Relaxed structures: Fr2NaTlF6

One point defect at a time was put into Fr2NaTlF6: Tl vacancy; Fr vacancy. The perfect cell has 40 atoms. Its lattice was held, and the atoms relaxed.

Fr2NaTlF6 (Fm-3m), relaxed in r2SCAN:
{"group": "Fm-3m", "cell": {"a": 9.105}, "sites": [["F", "24e", 0, 0, 0.2598], ["Fr", "8c", 0.25, 0.25, 0.25], ["Na", "4a", 0, 0, 0], ["Tl", "4b", 0, 0, 0.5]]}

Fr2NaTlF6 (Fm-3m), relaxed in PBEsol:
{"group": "Fm-3m", "cell": {"a": 9.086}, "sites": [["F", "24e", 0, 0, 0.2592], ["Fr", "8c", 0.25, 0.25, 0.25], ["Na", "4a", 0, 0, 0], ["Tl", "4b", 0, 0, 0.5]]}

Fr2NaTlF6 (Fm-3m), relaxed in r2SCAN+D4:
{"group": "Fm-3m", "cell": {"a": 9.073}, "sites": [["F", "24e", 0, 0, 0.2592], ["Fr", "8c", 0.25, 0.25, 0.25], ["Na", "4a", 0, 0, 0], ["Tl", "4b", 0, 0, 0.5]]}

A neutral Tl vacancy in Fr2NaTlF6 (Fm-3m), 40-atom cell, spin-polarized, relaxed in r2SCAN (doubtful: the cell's symmetry or starting geometry may have kept it from a lower structure):
{"group": "Pm-3m", "cell": {"a": 9.105}, "sites": [["F", "6e", 0, 0, 0.2603], ["F", "6f", 0.2398, 0.5, 0.5], ["F", "12h", 0, 0.2398, 0.5], ["Fr", "8g", 0.2632, 0.2632, 0.2632], ["Na", "1a", 0, 0, 0], ["Na", "3c", 0, 0.5, 0.5], ["Tl", "3d", 0, 0, 0.5]]}

A neutral Tl vacancy in Fr2NaTlF6 (Fm-3m), 40-atom cell, spin-polarized, relaxed in PBEsol (doubtful: the cell's symmetry or starting geometry may have kept it from a lower structure):
{"group": "Pm-3m", "cell": {"a": 9.086}, "sites": [["F", "6e", 0, 0, 0.2602], ["F", "6f", 0.2407, 0.5, 0.5], ["F", "12h", 0, 0.2404, 0.5], ["Fr", "8g", 0.2659, 0.2659, 0.2659], ["Na", "1a", 0, 0, 0], ["Na", "3c", 0, 0.5, 0.5], ["Tl", "3d", 0, 0, 0.5]]}

A neutral Tl vacancy in Fr2NaTlF6 (Fm-3m), 40-atom cell, spin-polarized, relaxed in r2SCAN+D4 (doubtful: the cell's symmetry or starting geometry may have kept it from a lower structure):
{"group": "Pm-3m", "cell": {"a": 9.073}, "sites": [["F", "6e", 0, 0, 0.2596], ["F", "6f", 0.2408, 0.5, 0.5], ["F", "12h", 0, 0.2405, 0.5], ["Fr", "8g", 0.2631, 0.2631, 0.2631], ["Na", "1a", 0, 0, 0], ["Na", "3c", 0, 0.5, 0.5], ["Tl", "3d", 0, 0, 0.5]]}

A neutral Fr vacancy in Fr2NaTlF6 (Fm-3m), 40-atom cell, spin-polarized, relaxed in r2SCAN (doubtful: the cell's symmetry or starting geometry may have kept it from a lower structure):
{"group": "P-43m", "cell": {"a": 9.105}, "sites": [["F", "12i", 0.0117, 0.2495, 0.2495], ["F", "12i", 0.2434, 0.2434, 0.4889], ["Fr", "1a", 0, 0, 0], ["Fr", "3c", 0, 0.5, 0.5], ["Fr", "3d", 0, 0, 0.5], ["Na", "4e", 0.2557, 0.2557, 0.7443], ["Tl", "4e", 0.2521, 0.2521, 0.2521]]}

A neutral Fr vacancy in Fr2NaTlF6 (Fm-3m), 40-atom cell, spin-polarized, relaxed in PBEsol (doubtful: the cell's symmetry or starting geometry may have kept it from a lower structure):
{"group": "P-43m", "cell": {"a": 9.086}, "sites": [["F", "12i", 0.0105, 0.2492, 0.2492], ["F", "12i", 0.2418, 0.2418, 0.4887], ["Fr", "1a", 0, 0, 0], ["Fr", "3c", 0, 0.5, 0.5], ["Fr", "3d", 0, 0, 0.5], ["Na", "4e", 0.2557, 0.2557, 0.7443], ["Tl", "4e", 0.2514, 0.2514, 0.2514]]}

A neutral Fr vacancy in Fr2NaTlF6 (Fm-3m), 40-atom cell, spin-polarized, relaxed in r2SCAN+D4 (doubtful: the cell's symmetry or starting geometry may have kept it from a lower structure):
{"group": "P-43m", "cell": {"a": 9.073}, "sites": [["F", "12i", 0.0114, 0.2497, 0.2497], ["F", "12i", 0.2436, 0.2436, 0.4898], ["Fr", "1a", 0, 0, 0], ["Fr", "3c", 0, 0.5, 0.5], ["Fr", "3d", 0, 0, 0.5], ["Na", "4e", 0.2554, 0.2554, 0.7446], ["Tl", "4e", 0.2525, 0.2525, 0.2525]]}
